Relaxed crystal structures

MgCd3S4 (I-42m), relaxed in r2SCAN+rVV10:
{"group": "I-42m", "cell": {"a": 5.799, "c": 11.587}, "sites": [["Mg", "2a", 0, 0, 0], ["Cd", "4d", 0, 0.5, 0.25], ["Cd", "2b", 0, 0, 0.5], ["S", "8i", 0.2428, 0.2428, 0.1217]]}
